Relaxed structures: P63/mmc Ru(10-11) on Pc Ag2ZnSiS4(010)

8 cells of Ru(10-11) on 2 of Ag2ZnSiS4(010), with [11-2-3] along [001]; the film is strained by +0.0% and −4.3% in the plane and +1.7% along its normal. The learned potential PET-MAD placed the film on the substrate, for up to three pairs of terminations. DFT then relaxed up to 6 Å on each side of the interface, with the rest of the substrate held and the rest of the film rigid, and the same atoms of each slab alone.

The interface (Ag24Ru96S48Si12Zn12), relaxed in r2SCAN+rVV10:
192
Lattice="6.3372 7.8577 0 -6.4669 7.8577 0 0 0 43.2" pbc="T T F"
S -2.709 6.219 6.505
S 3.693 6.219 6.505
S -2.426 9.695 6.83
S 3.976 9.695 6.83
Ag -0.472 5.83 7.385
S -5.384 7.921 7.432
S 1.018 7.921 7.432
Ag -0.537 13.687 7.385
Zn -0.246 1.883 7.57
Si -3.228 7.889 7.645
Si 3.174 7.889 7.645
Zn -0.311 9.741 7.57
Ag -3.052 4.118 7.858
Ag -3.117 11.976 7.858
S 0.747 3.829 8.203
S 0.682 11.687 8.203
S -2.614 7.838 9.732
S 3.788 7.838 9.732
Ag -0.065 7.834 9.786
Ag -0.129 15.692 9.786
Si 0.008 3.986 10.208
Si -0.057 11.844 10.208
S -2.123 4.074 10.278
S -2.188 11.932 10.278
S 0.851 5.757 11.033
Zn -3.211 5.993 10.983
Zn 3.191 5.993 10.983
Ag -3.381 9.839 11.042
Ag 3.022 9.839 11.042
S 0.786 13.615 11.033
S 0.596 2.172 11.178
S 0.531 10.03 11.178
S -2.624 6.128 13.255
S 3.778 6.128 13.255
Zn -0.024 2.027 13.428
Ag -0.141 5.905 13.389
S -2.413 9.647 13.412
S 3.99 9.647 13.412
Zn -0.089 9.884 13.428
Ag -0.206 13.762 13.389
S -5.376 7.997 14.18
S 1.026 7.997 14.18
Si -3.25 7.895 14.279
Si 3.152 7.895 14.279
Ag -3.233 3.929 14.483
Ag 3.169 3.929 14.483
S 0.648 3.872 14.655
S 0.583 11.729 14.655
S -2.586 7.801 16.306
S 3.817 7.801 16.306
Ag 0 0 16.478
Ag -0.065 7.858 16.478
Si -0.017 3.966 16.682
Si -0.082 11.823 16.682
S -2.143 4.068 16.781
S -2.207 11.926 16.781
S 0.821 5.719 17.549
Zn -3.257 5.955 17.533
Zn 3.145 5.955 17.533
S 0.756 13.576 17.549
Ag -3.375 9.834 17.572
Ag 3.027 9.834 17.572
S 0.61 2.199 17.706
S 0.545 10.057 17.706
S -2.644 6.095 19.727
S 3.859 6.236 19.703
Ag -0.12 6.07 19.906
S -2.384 9.694 19.906
Zn 0.042 1.991 20
S 4.011 9.783 19.96
Zn -0.045 9.94 19.984
Ag -0.077 13.895 19.974
Si -3.223 7.903 20.712
Si 3.168 7.99 20.721
Ag 3.054 4.046 20.757
S 1.036 8.088 20.9
S -5.318 8.075 21.007
S 0.58 3.95 21.222
S 0.766 11.79 21.24
Ag -3.032 4.004 21.371
S -2.124 7.572 22.511
S 3.935 7.721 22.679
S -2.154 11.882 23.003
Si -0.065 12.068 23.179
Si 0.197 4.047 23.334
Ag 0.219 8.198 23.549
S -1.912 4.046 23.698
Ag -2.698 9.471 23.926
S 1.13 5.851 24.03
Ag 5.754 8.486 24.142
S 0.71 13.889 24.095
Zn 3.556 5.898 24.155
Ag 3.073 9.524 24.18
S 1.263 2.376 24.367
Zn -2.665 6.504 24.451
S 0.537 10.554 24.738
Ru -1.976 4.609 26.104
Ru -4.418 5.636 26.144
Ru -0.482 14.421 26.145
Ru 3.597 7.571 26.213
Ru 1.179 8.532 26.201
Ru -1.214 9.543 26.207
Ru -3.63 10.564 26.232
Ru 0.395 3.65 26.255
Ru 1.496 5.994 26.411
Ru 0.753 1.103 26.47
Ru -1.683 2.066 26.505
Ru 3.913 5.025 26.549
Ru -0.904 6.99 26.467
Ru -3.294 8.009 26.481
Ru 2.255 10.933 26.452
Ru -0.162 11.914 26.559
Ru -5.157 7.115 28.147
Ru 2.058 4.18 28.208
Ru -0.336 5.155 28.187
Ru -2.762 6.114 28.171
Ru 5.24 8.091 28.182
Ru 2.83 9.081 28.197
Ru 0.431 10.042 28.223
Ru -1.977 11.013 28.217
Ru -0.043 2.599 28.515
Ru -2.445 3.584 28.479
Ru 3.135 6.527 28.503
Ru 0.737 7.507 28.511
Ru -1.682 8.465 28.506
Ru -4.087 9.48 28.511
Ru 1.49 12.424 28.506
Ru -0.925 13.408 28.534
Ru 0.572 0.77 30.277
Ru 3.744 4.706 30.281
Ru 1.334 5.689 30.287
Ru -1.07 6.671 30.292
Ru -3.482 7.653 30.27
Ru 4.502 9.619 30.288
Ru 2.098 10.602 30.281
Ru -0.308 11.577 30.295
Ru 1.635 3.132 30.61
Ru -0.776 4.116 30.61
Ru -3.182 5.101 30.602
Ru 4.803 7.068 30.62
Ru 2.393 8.046 30.612
Ru -0.015 9.022 30.616
Ru -2.425 10.01 30.619
Ru 0.745 13.939 30.604
Ru -0.171 2.292 32.347
Ru -2.58 3.274 32.347
Ru 2.998 6.221 32.347
Ru 0.589 7.203 32.347
Ru -1.82 8.185 32.347
Ru -4.229 9.167 32.347
Ru 1.349 12.114 32.347
Ru -1.06 13.096 32.347
Ru 0.892 4.656 32.669
Ru -1.517 5.638 32.669
Ru -3.926 6.62 32.669
Ru 4.06 8.585 32.669
Ru 1.651 9.567 32.669
Ru -0.758 10.549 32.669
Ru -3.167 11.531 32.669
Ru 0.002 15.46 32.669
Ru 1.482 2.821 34.452
Ru -0.927 3.804 34.452
Ru -3.336 4.786 34.452
Ru 4.65 6.75 34.452
Ru 2.242 7.732 34.452
Ru -0.167 8.714 34.452
Ru -2.576 9.697 34.452
Ru 0.592 13.626 34.452
Ru -0.616 1.263 34.744
Ru 2.553 5.191 34.744
Ru 0.144 6.174 34.744
Ru -2.265 7.156 34.744
Ru -4.674 8.138 34.744
Ru 3.313 10.102 34.744
Ru 0.904 11.085 34.744
Ru -1.505 12.067 34.744
Ru 0.706 4.308 36.473
Ru -1.703 5.29 36.473
Ru -4.112 6.273 36.473
Ru 3.875 8.237 36.473
Ru 1.466 9.219 36.473
Ru -0.943 10.201 36.473
Ru -3.352 11.184 36.473
Ru -0.183 15.112 36.473
Ru 1.03 1.764 36.733
Ru -1.379 2.746 36.733
Ru 4.199 5.693 36.733
Ru 1.79 6.675 36.733
Ru -0.619 7.657 36.733
Ru -3.028 8.639 36.733
Ru 2.55 11.586 36.733
Ru 0.141 12.568 36.733

The strained slab of P63/mmc Ru(10-11) alone (Ru96), relaxed in r2SCAN+rVV10:
96
Lattice="6.3372 7.8577 0 -6.4669 7.8577 0 0 0 24" pbc="T T F"
Ru 0.389 3.6 6.742
Ru -2.02 4.582 6.742
Ru -4.429 5.565 6.742
Ru 3.558 7.529 6.742
Ru 1.149 8.511 6.742
Ru -1.26 9.494 6.742
Ru -3.669 10.476 6.742
Ru -0.5 14.405 6.742
Ru 0.717 1.063 7.015
Ru 3.886 4.992 7.015
Ru 1.477 5.974 7.015
Ru -0.932 6.956 7.015
Ru -3.341 7.938 7.015
Ru 4.646 9.903 7.015
Ru 2.237 10.885 7.015
Ru -0.172 11.867 7.015
Ru 2.046 4.131 8.723
Ru -0.363 5.113 8.723
Ru -2.772 6.095 8.723
Ru -5.181 7.077 8.723
Ru 5.214 8.06 8.723
Ru 2.806 9.042 8.723
Ru 0.397 10.024 8.723
Ru -2.012 11.006 8.723
Ru -0.047 2.574 9.017
Ru -2.456 3.557 9.017
Ru 3.121 6.503 9.017
Ru 0.712 7.486 9.017
Ru -1.697 8.468 9.017
Ru -4.105 9.45 9.017
Ru 1.472 12.396 9.017
Ru -0.937 13.379 9.017
Ru 0.551 0.747 10.807
Ru 3.72 4.676 10.807
Ru 1.311 5.658 10.807
Ru -1.098 6.641 10.807
Ru -3.507 7.623 10.807
Ru 4.48 9.587 10.807
Ru 2.071 10.569 10.807
Ru -0.338 11.552 10.807
Ru 1.612 3.106 11.134
Ru -0.797 4.088 11.134
Ru -3.206 5.07 11.134
Ru 4.78 7.035 11.134
Ru 2.372 8.017 11.134
Ru -0.037 8.999 11.134
Ru -2.446 9.982 11.134
Ru 0.722 13.91 11.134
Ru -0.197 2.261 12.87
Ru -2.605 3.244 12.87
Ru 2.972 6.19 12.87
Ru 0.563 7.172 12.87
Ru -1.846 8.155 12.87
Ru -4.255 9.137 12.87
Ru 1.323 12.083 12.87
Ru -1.086 13.066 12.87
Ru 0.866 4.625 13.192
Ru -1.543 5.607 13.192
Ru -3.952 6.59 13.192
Ru 4.035 8.554 13.192
Ru 1.626 9.536 13.192
Ru -0.783 10.518 13.192
Ru -3.192 11.501 13.192
Ru -0.024 15.43 13.192
Ru 1.456 2.791 14.975
Ru -0.953 3.773 14.975
Ru -3.362 4.755 14.975
Ru 4.625 6.72 14.975
Ru 2.216 7.702 14.975
Ru -0.193 8.684 14.975
Ru -2.602 9.666 14.975
Ru 0.567 13.595 14.975
Ru -0.641 1.232 15.267
Ru 2.527 5.161 15.267
Ru 0.119 6.143 15.267
Ru -2.29 7.125 15.267
Ru -4.699 8.107 15.267
Ru 3.287 10.072 15.267
Ru 0.878 11.054 15.267
Ru -1.531 12.036 15.267
Ru 0.681 4.277 16.996
Ru -1.728 5.26 16.996
Ru -4.137 6.242 16.996
Ru 3.849 8.206 16.996
Ru 1.44 9.189 16.996
Ru -0.969 10.171 16.996
Ru -3.378 11.153 16.996
Ru -0.209 15.082 16.996
Ru 1.005 1.733 17.256
Ru -1.404 2.715 17.256
Ru 4.173 5.662 17.256
Ru 1.764 6.644 17.256
Ru -0.645 7.627 17.256
Ru -3.054 8.609 17.256
Ru 2.524 11.555 17.256
Ru 0.115 12.537 17.256
